Relaxed point defects in ZnTiO3 (R-3)

Each is one defect in a periodic cell, named by the atoms that it adds and removes. Nearby atoms may have rearranged, and its site needn't be the most stable one. Unless it was free, the lattice is the bulk crystal's, which may come from another functional.

Co in place of one Zn atom (CoO48Ti16Zn15, charge +2, atomic moments summing to 1 μB), loosely relaxed in HSE06:
80
Lattice="-5.0711 -8.7833 0 -10.1421 0 0 -5.0711 -2.9278 -9.2494" pbc="T T T"
Ti -15.212 -8.783 -8.962
Ti -10.155 -8.806 -8.949
Ti -12.69 -4.377 -8.946
Ti -7.579 -4.399 -8.949
O -14.2 -10.148 -8.167
O -16.897 -8.981 -8.165
O -11.834 -8.943 -8.168
O -14.537 -7.231 -8.165
O -6.623 -5.782 -8.165
O -9.252 -4.562 -8.15
O -11.969 -2.852 -8.168
O -9.288 -10.331 -8.076
O -9.463 -7.277 -8.149
O -11.703 -5.737 -8.148
O -14.435 -4.38 -8.085
O -6.699 -2.884 -8.078
Zn -12.679 -7.308 -7.33
Zn -7.615 -7.335 -7.331
Zn -10.125 -2.931 -7.334
Co -5.074 -2.928 -7.114
Zn -17.717 -10.243 -6.561
Zn -12.693 -10.225 -6.565
Zn -15.216 -5.883 -6.565
Zn -10.137 -5.855 -6.564
O -10.789 -10.408 -5.846
O -5.873 -4.147 -5.846
O -13.757 -3.021 -5.847
O -15.893 -10.321 -5.716
O -13.536 -8.611 -5.714
O -8.455 -8.615 -5.735
O -16.197 -7.422 -5.716
O -11.108 -7.435 -5.731
O -13.367 -5.939 -5.734
O -8.283 -5.905 -5.728
O -11.023 -4.228 -5.73
O -8.593 -3.02 -5.74
Ti -15.21 -8.784 -4.889
Ti -10.1 -8.744 -4.914
Ti -12.664 -4.444 -4.915
Ti -7.653 -4.373 -4.917
Ti -12.678 -7.359 -4.35
Ti -7.565 -7.307 -4.353
Ti -10.167 -2.91 -4.353
Ti -5.067 -2.93 -4.299
O -11.678 -8.724 -3.577
O -9.281 -7.5 -3.573
O -11.993 -5.778 -3.568
O -6.89 -5.758 -3.578
O -9.144 -4.294 -3.57
O -4.089 -4.301 -3.551
O -11.85 -3.091 -3.58
O -6.746 -3.089 -3.553
O -4.369 -1.397 -3.553
O -6.62 -8.675 -3.526
O -14.337 -7.497 -3.525
O -9.46 -1.404 -3.53
Zn -10.139 -5.857 -2.73
Zn -5.074 -5.872 -2.682
Zn -7.615 -1.453 -2.682
Zn -2.517 -1.467 -2.683
Zn -15.212 -8.781 -1.894
Zn -10.111 -8.807 -1.916
Zn -12.705 -4.407 -1.911
Zn -7.595 -4.359 -1.921
O -13.35 -8.872 -1.098
O -10.992 -7.158 -1.111
O -5.928 -7.131 -1.098
O -8.59 -5.942 -1.115
O -10.839 -4.47 -1.104
O -5.757 -4.473 -1.07
O -3.387 -2.758 -1.07
O -11.142 -1.572 -1.103
O -6.057 -1.562 -1.077
O -8.27 -8.844 -1.019
O -13.66 -5.984 -1.021
O -8.485 -2.749 -1.024
Ti -12.629 -7.355 -0.297
Ti -7.604 -7.262 -0.297
Ti -10.186 -2.944 -0.295
Ti -5.072 -2.926 -0.27

Co in place of one Zn atom (CoO48Ti16Zn15, charge +1), loosely relaxed in HSE06:
80
Lattice="-5.0711 -8.7833 0 -10.1421 0 0 -5.0711 -2.9278 -9.2494" pbc="T T T"
Ti -15.214 -8.78 -8.967
Ti -10.131 -8.817 -8.936
Ti -12.717 -4.381 -8.934
Ti -7.58 -4.362 -8.934
O -14.214 -10.143 -8.164
O -16.896 -8.969 -8.163
O -11.826 -8.946 -8.166
O -14.532 -7.236 -8.161
O -6.624 -5.766 -8.163
O -9.263 -4.555 -8.152
O -11.977 -2.853 -8.164
O -9.248 -10.279 -8.107
O -9.456 -7.269 -8.149
O -11.708 -5.739 -8.149
O -14.424 -4.418 -8.107
O -6.754 -2.869 -8.106
Zn -12.68 -7.312 -7.331
Zn -7.61 -7.324 -7.332
Zn -10.134 -2.927 -7.331
Co -5.068 -2.925 -7.08
Zn -17.74 -10.246 -6.569
Zn -12.681 -10.239 -6.571
Zn -15.219 -5.861 -6.571
Zn -10.141 -5.854 -6.571
O -10.785 -10.378 -5.821
O -5.902 -4.15 -5.819
O -13.736 -3.038 -5.819
O -15.905 -10.318 -5.716
O -13.534 -8.613 -5.714
O -8.459 -8.612 -5.726
O -16.196 -7.417 -5.714
O -11.114 -7.43 -5.725
O -13.372 -5.932 -5.729
O -8.291 -5.909 -5.726
O -11.016 -4.225 -5.725
O -8.593 -3.021 -5.729
Ti -15.212 -8.786 -4.899
Ti -10.119 -8.767 -4.918
Ti -12.673 -4.42 -4.921
Ti -7.629 -4.38 -4.921
Ti -7.588 -7.308 -4.35
Ti -12.679 -7.337 -4.349
Ti -10.157 -2.915 -4.35
Ti -5.07 -2.922 -4.308
O -11.684 -8.711 -3.57
O -9.286 -7.497 -3.558
O -11.992 -5.777 -3.557
O -6.897 -5.761 -3.569
O -9.149 -4.29 -3.557
O -11.846 -3.092 -3.572
O -6.625 -8.673 -3.531
O -14.345 -7.491 -3.531
O -4.091 -4.295 -3.55
O -6.748 -3.09 -3.55
O -9.457 -1.4 -3.53
O -4.372 -1.394 -3.547
Zn -10.141 -5.855 -2.715
Zn -5.075 -5.863 -2.674
Zn -7.61 -1.455 -2.673
Zn -2.524 -1.465 -2.675
Zn -15.214 -8.782 -1.904
Zn -10.128 -8.796 -1.912
Zn -12.699 -4.397 -1.914
Zn -7.602 -4.371 -1.915
O -13.359 -8.864 -1.098
O -11.002 -7.151 -1.099
O -5.928 -7.134 -1.098
O -8.588 -5.953 -1.101
O -10.838 -4.459 -1.102
O -5.761 -4.466 -1.082
O -3.393 -2.755 -1.082
O -11.14 -1.567 -1.1
O -6.058 -1.563 -1.083
O -8.283 -8.845 -1.042
O -13.662 -5.972 -1.044
O -8.481 -2.75 -1.041
Ti -12.658 -7.346 -0.281
Ti -7.594 -7.288 -0.28
Ti -10.176 -2.934 -0.281
Ti -5.071 -2.928 -0.28

Co in place of one Zn atom (CoO48Ti16Zn15, atomic moments summing to 2.9 μB), loosely relaxed in HSE06:
80
Lattice="-5.0711 -8.7833 0 -10.1421 0 0 -5.0711 -2.9278 -9.2494" pbc="T T T"
Ti -15.213 -8.781 -8.968
Ti -10.135 -8.791 -8.963
Ti -12.688 -4.392 -8.964
Ti -7.604 -4.382 -8.964
O -9.161 -10.155 -8.158
O -14.231 -10.146 -8.161
O -16.889 -8.954 -8.161
O -11.82 -8.954 -8.161
O -14.522 -7.25 -8.16
O -9.452 -7.252 -8.159
O -11.695 -5.755 -8.159
O -6.623 -5.758 -8.161
O -14.36 -4.558 -8.16
O -9.282 -4.561 -8.159
O -11.985 -2.856 -8.16
O -6.908 -2.857 -8.16
Zn -12.676 -7.319 -7.323
Zn -7.607 -7.32 -7.324
Zn -10.14 -2.928 -7.323
Co -5.071 -2.928 -7.267
Zn -17.75 -10.246 -6.556
Zn -12.676 -10.245 -6.557
Zn -15.213 -5.852 -6.556
Zn -10.142 -5.853 -6.561
O -15.905 -10.315 -5.715
O -10.827 -10.32 -5.723
O -13.535 -8.613 -5.713
O -8.464 -8.611 -5.716
O -16.194 -7.416 -5.715
O -11.124 -7.418 -5.717
O -13.368 -5.925 -5.717
O -8.297 -5.922 -5.717
O -11.002 -4.221 -5.715
O -5.929 -4.213 -5.723
O -13.667 -3.029 -5.723
O -8.59 -3.025 -5.717
Ti -15.213 -8.783 -4.906
Ti -10.141 -8.78 -4.907
Ti -12.676 -4.393 -4.907
Ti -7.607 -4.391 -4.907
Ti -12.68 -7.317 -4.343
Ti -7.604 -7.316 -4.345
Ti -10.142 -2.921 -4.344
Ti -5.07 -2.924 -4.33
O -11.693 -8.683 -3.539
O -6.622 -8.681 -3.534
O -14.353 -7.487 -3.534
O -9.282 -7.487 -3.539
O -11.986 -5.782 -3.535
O -6.914 -5.782 -3.538
O -9.157 -4.289 -3.536
O -4.088 -4.292 -3.534
O -11.819 -3.095 -3.541
O -6.748 -3.093 -3.537
O -9.45 -1.392 -3.533
O -4.377 -1.391 -3.533
Zn -10.14 -5.854 -2.695
Zn -5.075 -5.855 -2.689
Zn -7.605 -1.459 -2.689
Zn -2.53 -1.464 -2.69
Zn -15.213 -8.782 -1.926
Zn -10.141 -8.785 -1.926
Zn -12.68 -4.393 -1.925
Zn -7.608 -4.39 -1.926
O -13.367 -8.856 -1.093
O -8.299 -8.854 -1.089
O -11.002 -7.151 -1.09
O -5.93 -7.148 -1.091
O -13.661 -5.956 -1.087
O -8.591 -5.957 -1.092
O -10.833 -4.462 -1.093
O -5.763 -4.462 -1.094
O -8.466 -2.76 -1.086
O -3.396 -2.759 -1.09
O -11.128 -1.565 -1.095
O -6.055 -1.565 -1.092
Ti -12.676 -7.324 -0.279
Ti -7.605 -7.321 -0.278
Ti -10.145 -2.928 -0.28
Ti -5.071 -2.931 -0.286

Co in place of one Zn atom (CoO48Ti16Zn15, charge -1, atomic moments summing to 2 μB), loosely relaxed in HSE06:
80
Lattice="-5.0711 -8.7833 0 -10.1421 0 0 -5.0711 -2.9278 -9.2494" pbc="T T T"
Ti -15.213 -8.783 -8.973
Ti -10.131 -8.796 -8.961
Ti -12.695 -4.394 -8.961
Ti -7.6 -4.376 -8.961
O -9.156 -10.154 -8.156
O -14.237 -10.148 -8.156
O -16.886 -8.946 -8.157
O -11.821 -8.943 -8.168
O -14.519 -7.254 -8.157
O -9.457 -7.25 -8.158
O -11.694 -5.751 -8.158
O -6.629 -5.763 -8.166
O -14.361 -4.561 -8.157
O -9.279 -4.563 -8.16
O -11.978 -2.859 -8.168
O -6.913 -2.851 -8.156
Zn -12.663 -7.313 -7.311
Zn -7.62 -7.31 -7.312
Zn -10.145 -2.944 -7.31
Co -5.071 -2.925 -7.167
Zn -17.727 -10.226 -6.567
Zn -12.703 -10.238 -6.567
Zn -15.206 -5.88 -6.567
Zn -10.143 -5.853 -6.53
O -10.861 -10.273 -5.751
O -13.612 -3.019 -5.751
O -15.899 -10.311 -5.718
O -13.543 -8.612 -5.717
O -8.463 -8.609 -5.724
O -16.194 -7.423 -5.719
O -11.13 -7.407 -5.702
O -13.365 -5.93 -5.724
O -8.302 -5.934 -5.703
O -5.951 -4.268 -5.747
O -10.993 -4.221 -5.701
O -8.595 -3.025 -5.726
Ti -15.213 -8.782 -4.896
Ti -10.13 -8.801 -4.892
Ti -12.704 -4.391 -4.889
Ti -7.596 -4.371 -4.892
Ti -5.07 -2.925 -4.412
Ti -12.666 -7.32 -4.346
Ti -7.609 -7.31 -4.346
Ti -10.147 -2.937 -4.347
O -11.703 -8.691 -3.533
O -6.62 -8.682 -3.532
O -14.351 -7.489 -3.534
O -9.275 -7.461 -3.536
O -11.966 -5.804 -3.534
O -6.905 -5.792 -3.535
O -9.182 -4.301 -3.534
O -4.018 -4.335 -3.527
O -11.816 -3.083 -3.536
O -6.814 -3.132 -3.534
O -9.453 -1.393 -3.534
O -4.374 -1.316 -3.531
Zn -10.142 -5.856 -2.691
Zn -5.053 -5.836 -2.709
Zn -7.599 -1.487 -2.71
Zn -2.558 -1.458 -2.708
Zn -15.212 -8.781 -1.935
Zn -10.136 -8.795 -1.943
Zn -12.692 -4.388 -1.943
Zn -7.597 -4.38 -1.944
O -13.369 -8.854 -1.088
O -8.294 -8.844 -1.081
O -10.998 -7.158 -1.086
O -5.93 -7.15 -1.088
O -13.657 -5.96 -1.081
O -8.586 -5.945 -1.088
O -10.843 -4.461 -1.087
O -5.754 -4.461 -1.093
O -8.475 -2.76 -1.081
O -3.399 -2.751 -1.091
O -11.127 -1.559 -1.09
O -6.059 -1.568 -1.094
Ti -12.679 -7.326 -0.276
Ti -7.599 -7.315 -0.277
Ti -10.149 -2.922 -0.277
Ti -5.071 -2.926 -0.287

Fe in place of one Zn atom (FeO48Ti16Zn15, atomic moments summing to 3.9 μB), loosely relaxed in r2SCAN:
80
Lattice="-5.0711 -8.7833 0 -10.1421 0 0 -5.0711 -2.9278 -9.2494" pbc="T T T"
Ti -15.212 -8.788 -8.966
Ti -10.149 -8.785 -8.971
Ti -12.694 -4.401 -8.964
Ti -7.606 -4.391 -8.972
O -11.834 -8.948 -8.152
O -9.451 -7.248 -8.153
O -6.623 -5.779 -8.157
O -14.372 -4.555 -8.15
O -9.295 -4.557 -8.154
O -6.906 -2.86 -8.173
O -14.231 -10.166 -8.145
O -9.184 -10.172 -8.139
O -16.902 -8.95 -8.146
O -14.513 -7.251 -8.15
O -11.698 -5.769 -8.148
O -11.986 -2.853 -8.148
Zn -12.672 -7.318 -7.311
Zn -7.616 -7.316 -7.319
Zn -10.148 -2.939 -7.317
Fe -5.067 -2.906 -7.228
Zn -17.719 -10.23 -6.557
Zn -12.692 -10.233 -6.566
Zn -15.209 -5.88 -6.568
Zn -10.138 -5.851 -6.563
O -5.912 -4.221 -5.755
O -15.897 -10.32 -5.717
O -10.847 -10.305 -5.729
O -13.53 -8.611 -5.717
O -8.457 -8.619 -5.725
O -16.197 -7.41 -5.723
O -11.127 -7.396 -5.724
O -13.377 -5.926 -5.719
O -8.299 -5.925 -5.726
O -10.983 -4.228 -5.72
O -13.637 -3.008 -5.725
O -8.58 -3.014 -5.73
Ti -15.21 -8.777 -4.894
Ti -10.142 -8.768 -4.903
Ti -12.669 -4.394 -4.902
Ti -7.599 -4.384 -4.91
Ti -12.675 -7.319 -4.338
Ti -7.602 -7.319 -4.343
Ti -10.137 -2.928 -4.34
Ti -5.062 -2.922 -4.35
O -11.695 -8.695 -3.524
O -6.623 -8.695 -3.522
O -14.359 -7.475 -3.521
O -9.288 -7.474 -3.53
O -11.973 -5.78 -3.521
O -6.9 -5.777 -3.535
O -9.148 -4.303 -3.528
O -4.084 -4.301 -3.53
O -11.819 -3.088 -3.529
O -6.747 -3.087 -3.538
O -9.436 -1.388 -3.524
O -4.37 -1.384 -3.529
Zn -10.137 -5.853 -2.686
Zn -5.072 -5.847 -2.687
Zn -7.6 -1.469 -2.685
Zn -2.536 -1.468 -2.686
Zn -15.213 -8.779 -1.927
Zn -10.146 -8.783 -1.939
Zn -12.681 -4.398 -1.934
Zn -7.609 -4.391 -1.937
O -13.379 -8.86 -1.096
O -8.314 -8.86 -1.102
O -11 -7.162 -1.094
O -5.929 -7.153 -1.105
O -13.664 -5.946 -1.089
O -8.595 -5.945 -1.1
O -10.843 -4.473 -1.097
O -5.776 -4.467 -1.098
O -8.462 -2.768 -1.095
O -3.393 -2.772 -1.104
O -11.13 -1.555 -1.112
O -6.059 -1.55 -1.104
Ti -12.677 -7.325 -0.28
Ti -7.608 -7.324 -0.286
Ti -10.152 -2.924 -0.285
Ti -5.076 -2.919 -0.287

Fe in place of one Zn atom (FeO48Ti16Zn15, charge +2, atomic moments summing to 3.9 μB), loosely relaxed in r2SCAN:
80
Lattice="-5.0711 -8.7833 0 -10.1421 0 0 -5.0711 -2.9278 -9.2494" pbc="T T T"
Ti -15.206 -8.788 -8.956
Ti -10.132 -8.782 -8.974
Ti -12.631 -4.356 -8.988
Ti -7.594 -4.421 -8.982
O -16.888 -8.944 -8.157
O -11.825 -8.947 -8.157
O -14.522 -7.212 -8.16
O -11.958 -2.83 -8.155
O -14.181 -10.158 -8.149
O -9.181 -10.2 -8.139
O -9.449 -7.24 -8.147
O -6.606 -5.778 -8.144
O -11.702 -5.741 -8.141
O -9.252 -4.542 -8.136
O -14.433 -4.355 -8.094
O -6.657 -2.903 -8.082
Zn -12.68 -7.314 -7.326
Zn -7.618 -7.324 -7.31
Zn -10.122 -2.925 -7.31
Fe -5.039 -2.938 -7.192
Zn -17.711 -10.234 -6.567
Zn -10.148 -5.862 -6.555
Zn -12.701 -10.219 -6.543
Zn -15.247 -5.896 -6.531
O -13.757 -3.028 -5.852
O -10.805 -10.412 -5.828
O -13.393 -5.933 -5.756
O -15.905 -10.328 -5.727
O -13.543 -8.612 -5.726
O -8.462 -8.641 -5.734
O -16.224 -7.429 -5.716
O -11.124 -7.436 -5.744
O -8.318 -5.94 -5.72
O -11.014 -4.234 -5.737
O -5.925 -4.249 -5.697
O -8.59 -3.011 -5.732
Ti -15.225 -8.789 -4.886
Ti -10.119 -8.772 -4.913
Ti -12.671 -4.441 -4.918
Ti -7.647 -4.404 -4.905
Ti -12.687 -7.357 -4.357
Ti -7.591 -7.324 -4.335
Ti -5.107 -2.96 -4.282
Ti -10.162 -2.922 -4.346
O -11.695 -8.732 -3.564
O -11.986 -5.779 -3.576
O -11.87 -3.087 -3.573
O -6.628 -8.696 -3.506
O -14.358 -7.488 -3.527
O -9.308 -7.513 -3.543
O -6.924 -5.781 -3.524
O -9.175 -4.303 -3.532
O -4.09 -4.314 -3.529
O -6.781 -3.076 -3.503
O -9.463 -1.396 -3.519
O -4.377 -1.408 -3.54
Zn -10.151 -5.866 -2.721
Zn -5.087 -5.873 -2.694
Zn -2.531 -1.467 -2.695
Zn -7.634 -1.44 -2.685
Zn -12.698 -4.384 -1.95
Zn -15.216 -8.781 -1.907
Zn -10.109 -8.781 -1.928
Zn -7.611 -4.346 -1.934
O -13.36 -8.845 -1.106
O -10.973 -7.142 -1.108
O -5.908 -7.133 -1.104
O -13.655 -5.932 -1.086
O -8.582 -5.921 -1.118
O -10.847 -4.467 -1.122
O -5.769 -4.447 -1.089
O -3.374 -2.751 -1.074
O -11.134 -1.561 -1.111
O -6.049 -1.524 -1.068
O -8.275 -8.838 -1.023
O -8.472 -2.736 -1.034
Ti -12.659 -7.303 -0.299
Ti -7.596 -7.24 -0.303
Ti -10.184 -2.959 -0.301
Ti -5.069 -2.93 -0.256

Fe in place of one Zn atom (FeO48Ti16Zn15, charge +4, atomic moments summing to 3.8 μB), loosely relaxed in r2SCAN:
80
Lattice="-5.0711 -8.7833 0 -10.1421 0 0 -5.0711 -2.9278 -9.2494" pbc="T T T"
Ti -15.214 -8.787 -8.954
Ti -10.175 -8.779 -8.975
Ti -12.646 -4.362 -8.986
Ti -7.596 -4.438 -8.984
O -14.193 -10.164 -8.163
O -16.92 -8.979 -8.164
O -11.853 -8.953 -8.151
O -14.532 -7.213 -8.166
O -11.962 -2.832 -8.151
O -9.314 -10.357 -8.06
O -9.456 -7.268 -8.137
O -6.605 -5.787 -8.149
O -11.7 -5.749 -8.133
O -9.266 -4.557 -8.136
O -14.45 -4.313 -8.06
O -6.646 -2.898 -8.06
Zn -12.694 -7.306 -7.312
Zn -7.611 -7.336 -7.314
Zn -10.121 -2.927 -7.304
Fe -5.071 -2.931 -7.154
Zn -12.693 -10.198 -6.555
Zn -15.236 -5.896 -6.551
Zn -10.147 -5.854 -6.559
Zn -17.701 -10.242 -6.548
O -10.8 -10.405 -5.825
O -13.392 -5.925 -5.754
O -5.874 -4.159 -5.823
O -13.748 -3.005 -5.825
O -8.58 -2.991 -5.754
O -15.891 -10.327 -5.723
O -13.532 -8.595 -5.726
O -8.45 -8.633 -5.748
O -16.22 -7.418 -5.729
O -11.117 -7.418 -5.739
O -8.306 -5.913 -5.736
O -11.005 -4.228 -5.736
Ti -15.214 -8.773 -4.899
Ti -10.105 -8.744 -4.916
Ti -12.671 -4.437 -4.918
Ti -7.652 -4.374 -4.92
Ti -12.671 -7.351 -4.346
Ti -7.577 -7.309 -4.344
Ti -10.173 -2.907 -4.345
Ti -5.069 -2.928 -4.265
O -11.681 -8.729 -3.562
O -9.292 -7.495 -3.559
O -11.987 -5.768 -3.561
O -6.886 -5.75 -3.567
O -9.145 -4.296 -3.556
O -11.86 -3.08 -3.566
O -6.616 -8.685 -3.51
O -14.354 -7.486 -3.518
O -4.091 -4.317 -3.522
O -6.765 -3.076 -3.524
O -9.45 -1.383 -3.51
O -4.361 -1.388 -3.524
Zn -10.142 -5.856 -2.739
Zn -5.08 -5.879 -2.688
Zn -2.511 -1.459 -2.692
Zn -7.618 -1.441 -2.69
Zn -15.216 -8.784 -1.913
Zn -10.104 -8.799 -1.943
Zn -12.712 -4.413 -1.944
Zn -7.611 -4.346 -1.947
O -13.369 -8.869 -1.099
O -10.976 -7.16 -1.125
O -5.918 -7.146 -1.104
O -8.598 -5.921 -1.132
O -10.858 -4.481 -1.127
O -5.785 -4.483 -1.063
O -3.375 -2.77 -1.061
O -11.139 -1.555 -1.105
O -6.058 -1.538 -1.065
O -8.279 -8.853 -1.014
O -13.674 -5.967 -1.024
O -8.474 -2.747 -1.018
Ti -12.615 -7.344 -0.314
Ti -7.625 -7.239 -0.314
Ti -10.2 -2.976 -0.312
Ti -5.069 -2.93 -0.249

Fe in place of one Zn atom (FeO48Ti16Zn15, charge -2, atomic moments summing to 2.1 μB), loosely relaxed in r2SCAN:
80
Lattice="-5.0711 -8.7833 0 -10.1421 0 0 -5.0711 -2.9278 -9.2494" pbc="T T T"
Ti -15.204 -8.786 -8.993
Ti -10.138 -8.806 -8.973
Ti -12.696 -4.401 -8.979
Ti -7.598 -4.37 -8.979
O -11.85 -8.929 -8.161
O -6.623 -5.786 -8.16
O -11.96 -2.851 -8.162
O -14.244 -10.168 -8.144
O -9.155 -10.185 -8.134
O -16.899 -8.933 -8.149
O -14.503 -7.248 -8.144
O -9.445 -7.247 -8.148
O -11.691 -5.77 -8.145
O -9.29 -4.555 -8.148
O -14.365 -4.542 -8.13
O -6.911 -2.833 -8.127
Zn -12.666 -7.31 -7.314
Zn -7.62 -7.308 -7.321
Zn -10.142 -2.947 -7.316
Fe -5.075 -2.928 -7.172
Zn -17.717 -10.226 -6.583
Zn -12.708 -10.23 -6.58
Zn -15.209 -5.882 -6.578
Zn -10.14 -5.855 -6.567
O -10.86 -10.28 -5.754
O -5.944 -4.255 -5.765
O -15.906 -10.314 -5.721
O -13.534 -8.617 -5.713
O -8.45 -8.624 -5.729
O -16.192 -7.41 -5.723
O -11.128 -7.392 -5.711
O -13.377 -5.927 -5.724
O -8.316 -5.941 -5.712
O -10.979 -4.233 -5.711
O -13.614 -3.009 -5.749
O -8.59 -3.004 -5.732
Ti -15.218 -8.782 -4.884
Ti -10.129 -8.784 -4.886
Ti -12.682 -4.385 -4.882
Ti -7.61 -4.383 -4.882
Ti -10.13 -2.936 -4.35
Ti -5.071 -2.932 -4.434
Ti -12.67 -7.319 -4.349
Ti -7.609 -7.318 -4.35
O -11.702 -8.702 -3.523
O -6.627 -8.703 -3.518
O -14.359 -7.472 -3.523
O -9.288 -7.475 -3.519
O -11.966 -5.79 -3.524
O -6.894 -5.788 -3.528
O -9.16 -4.308 -3.508
O -4.073 -4.309 -3.545
O -11.826 -3.081 -3.528
O -6.76 -3.099 -3.548
O -9.431 -1.389 -3.52
O -4.378 -1.38 -3.546
Zn -10.137 -5.857 -2.665
Zn -5.061 -5.833 -2.678
Zn -7.591 -1.489 -2.683
Zn -2.562 -1.468 -2.683
Zn -15.212 -8.781 -1.934
Zn -10.153 -8.777 -1.931
Zn -12.673 -4.383 -1.932
Zn -7.608 -4.399 -1.927
O -13.382 -8.861 -1.098
O -8.329 -8.863 -1.109
O -11.001 -7.152 -1.101
O -5.91 -7.158 -1.099
O -13.656 -5.925 -1.104
O -8.604 -5.939 -1.107
O -10.841 -4.463 -1.111
O -5.773 -4.459 -1.115
O -8.454 -2.774 -1.103
O -3.393 -2.768 -1.112
O -6.049 -1.553 -1.117
O -11.128 -1.54 -1.099
Ti -12.697 -7.318 -0.252
Ti -7.596 -7.335 -0.26
Ti -10.145 -2.918 -0.258
Ti -5.07 -2.927 -0.285

Fe in place of one Zn atom (FeO48Ti16Zn15, charge -1, atomic moments summing to 3 μB), loosely relaxed in r2SCAN:
80
Lattice="-5.0711 -8.7833 0 -10.1421 0 0 -5.0711 -2.9278 -9.2494" pbc="T T T"
Ti -15.208 -8.782 -8.978
Ti -10.139 -8.79 -8.971
Ti -12.701 -4.391 -8.96
Ti -7.602 -4.382 -8.972
O -11.834 -8.939 -8.153
O -9.451 -7.238 -8.152
O -6.626 -5.792 -8.166
O -9.293 -4.55 -8.153
O -11.969 -2.841 -8.153
O -14.231 -10.165 -8.147
O -9.168 -10.154 -8.146
O -16.896 -8.938 -8.146
O -14.5 -7.256 -8.148
O -11.699 -5.76 -8.143
O -14.384 -4.566 -8.148
O -6.886 -2.855 -8.149
Zn -12.66 -7.314 -7.308
Zn -7.625 -7.31 -7.316
Zn -10.144 -2.941 -7.314
Fe -5.071 -2.923 -7.175
Zn -17.718 -10.222 -6.576
Zn -12.701 -10.235 -6.574
Zn -15.212 -5.89 -6.578
Zn -10.143 -5.848 -6.56
O -10.854 -10.285 -5.754
O -13.617 -3.007 -5.755
O -15.901 -10.317 -5.717
O -13.532 -8.618 -5.714
O -8.455 -8.621 -5.727
O -16.197 -7.415 -5.722
O -11.128 -7.393 -5.714
O -13.381 -5.93 -5.723
O -8.314 -5.937 -5.715
O -5.934 -4.266 -5.746
O -10.982 -4.229 -5.711
O -8.585 -3.014 -5.733
Ti -15.212 -8.78 -4.889
Ti -10.139 -8.784 -4.89
Ti -12.689 -4.389 -4.891
Ti -7.6 -4.385 -4.897
Ti -5.067 -2.924 -4.416
Ti -12.671 -7.317 -4.342
Ti -7.61 -7.319 -4.347
Ti -10.139 -2.937 -4.345
O -11.701 -8.698 -3.52
O -6.626 -8.698 -3.521
O -14.361 -7.472 -3.521
O -9.288 -7.472 -3.524
O -11.969 -5.786 -3.52
O -6.902 -5.786 -3.527
O -9.158 -4.305 -3.52
O -4.069 -4.305 -3.534
O -11.82 -3.082 -3.524
O -6.757 -3.097 -3.548
O -9.436 -1.39 -3.525
O -4.371 -1.377 -3.537
Zn -10.136 -5.853 -2.677
Zn -5.066 -5.831 -2.689
Zn -7.595 -1.486 -2.685
Zn -2.554 -1.467 -2.685
Zn -15.214 -8.779 -1.934
Zn -10.147 -8.792 -1.936
Zn -12.676 -4.386 -1.934
Zn -7.607 -4.393 -1.934
O -13.384 -8.856 -1.094
O -8.318 -8.856 -1.102
O -10.995 -7.165 -1.096
O -5.923 -7.154 -1.104
O -13.66 -5.94 -1.095
O -8.59 -5.948 -1.1
O -10.839 -4.478 -1.1
O -5.775 -4.459 -1.107
O -8.456 -2.771 -1.103
O -3.398 -2.768 -1.11
O -11.13 -1.547 -1.109
O -6.064 -1.548 -1.106
Ti -12.675 -7.321 -0.273
Ti -7.597 -7.33 -0.27
Ti -10.146 -2.913 -0.272
Ti -5.075 -2.919 -0.288

Fe in place of one Zn atom (FeO48Ti16Zn15, charge +3, atomic moments summing to 2.9 μB), loosely relaxed in r2SCAN:
80
Lattice="-5.0711 -8.7833 0 -10.1421 0 0 -5.0711 -2.9278 -9.2494" pbc="T T T"
Ti -15.215 -8.783 -8.953
Ti -10.178 -8.778 -8.983
Ti -12.64 -4.366 -8.99
Ti -7.604 -4.439 -8.992
O -14.194 -10.157 -8.161
O -16.915 -8.975 -8.163
O -11.851 -8.952 -8.15
O -14.531 -7.211 -8.164
O -11.969 -2.831 -8.152
O -9.319 -10.354 -8.064
O -9.463 -7.271 -8.138
O -6.606 -5.786 -8.149
O -11.705 -5.741 -8.135
O -9.258 -4.555 -8.137
O -14.449 -4.314 -8.064
O -6.644 -2.901 -8.061
Zn -12.686 -7.302 -7.315
Zn -7.621 -7.332 -7.318
Zn -10.123 -2.93 -7.315
Fe -5.073 -2.931 -7.155
Zn -17.697 -10.242 -6.545
Zn -12.7 -10.2 -6.543
Zn -15.237 -5.902 -6.549
Zn -10.141 -5.851 -6.544
O -10.801 -10.405 -5.824
O -8.455 -8.635 -5.751
O -13.395 -5.925 -5.751
O -5.87 -4.16 -5.823
O -13.749 -3.005 -5.828
O -8.576 -3 -5.756
O -15.889 -10.325 -5.725
O -13.537 -8.596 -5.724
O -16.214 -7.424 -5.728
O -11.118 -7.421 -5.74
O -8.295 -5.915 -5.736
O -11.012 -4.227 -5.737
Ti -15.215 -8.781 -4.882
Ti -10.106 -8.74 -4.914
Ti -12.666 -4.44 -4.916
Ti -7.656 -4.375 -4.918
Ti -7.573 -7.307 -4.351
Ti -10.169 -2.911 -4.351
Ti -12.682 -7.354 -4.347
Ti -5.068 -2.928 -4.266
O -11.683 -8.732 -3.565
O -9.293 -7.494 -3.561
O -11.988 -5.773 -3.561
O -6.887 -5.751 -3.567
O -9.148 -4.299 -3.559
O -11.861 -3.083 -3.568
O -6.622 -8.679 -3.512
O -14.349 -7.489 -3.514
O -4.093 -4.314 -3.522
O -6.761 -3.078 -3.524
O -9.459 -1.395 -3.518
O -4.358 -1.388 -3.523
Zn -10.142 -5.854 -2.739
Zn -5.082 -5.882 -2.693
Zn -2.504 -1.46 -2.697
Zn -7.63 -1.443 -2.697
Zn -15.213 -8.778 -1.9
Zn -10.102 -8.803 -1.94
Zn -12.717 -4.414 -1.94
Zn -7.604 -4.343 -1.943
O -13.363 -8.867 -1.101
O -10.973 -7.161 -1.124
O -5.923 -7.139 -1.099
O -8.595 -5.918 -1.132
O -10.858 -4.479 -1.126
O -5.778 -4.474 -1.065
O -3.376 -2.771 -1.06
O -11.138 -1.557 -1.106
O -6.053 -1.539 -1.064
O -8.278 -8.847 -1.014
O -13.667 -5.97 -1.021
O -8.478 -2.743 -1.022
Ti -12.611 -7.345 -0.309
Ti -7.623 -7.238 -0.312
Ti -10.199 -2.969 -0.314
Ti -5.075 -2.931 -0.239
